Relaxed surfaces of TaSN2La (P4mm)

Miller indices refer to the conventional cell with roughly a = 4.0 Å, c = 5.2 Å. A slab's termination, or an adsorbate's site, needn't be the most stable one. Unless it was free, the lattice is the bulk crystal's, which may come from another functional.

A (102) slab (6 La, 12 N, 6 S and 6 Ta atoms), relaxed in r2SCAN+D4 with the first 10 atoms held:
30
Lattice="3.9276 0 0 0 9.755 0 0 0 28.4484" pbc="T T F"
S 0 1.694 12.505
La 1.964 4.118 12.485
N 1.964 6.552 12.478
Ta 0 6.889 12.936
N 0 4.97 13.642
La 1.964 0.955 14.814
N 1.964 3.389 14.806
S 0 8.287 14.834
Ta 0 3.727 15.265
N 0 1.807 15.971
N 1.964 3.358 7.634
La 1.964 0.739 7.901
S 0 8.338 8.001
Ta 0 3.451 8.278
N 0 1.734 8.947
S 0 4.894 10.131
La 1.964 7.324 10.065
N 1.964 0.114 10.168
Ta 0 0.236 10.654
N 0 8.183 11.316
S 0 5.177 17.077
N 1.964 0.271 17.177
La 1.964 7.658 17.26
Ta 0 0.702 17.666
N 0 8.45 18.337
S 0 2.164 19.452
La 1.964 4.564 19.458
N 0 5.754 19.851
Ta 0 7.621 20.154
N 1.964 7.845 20.587
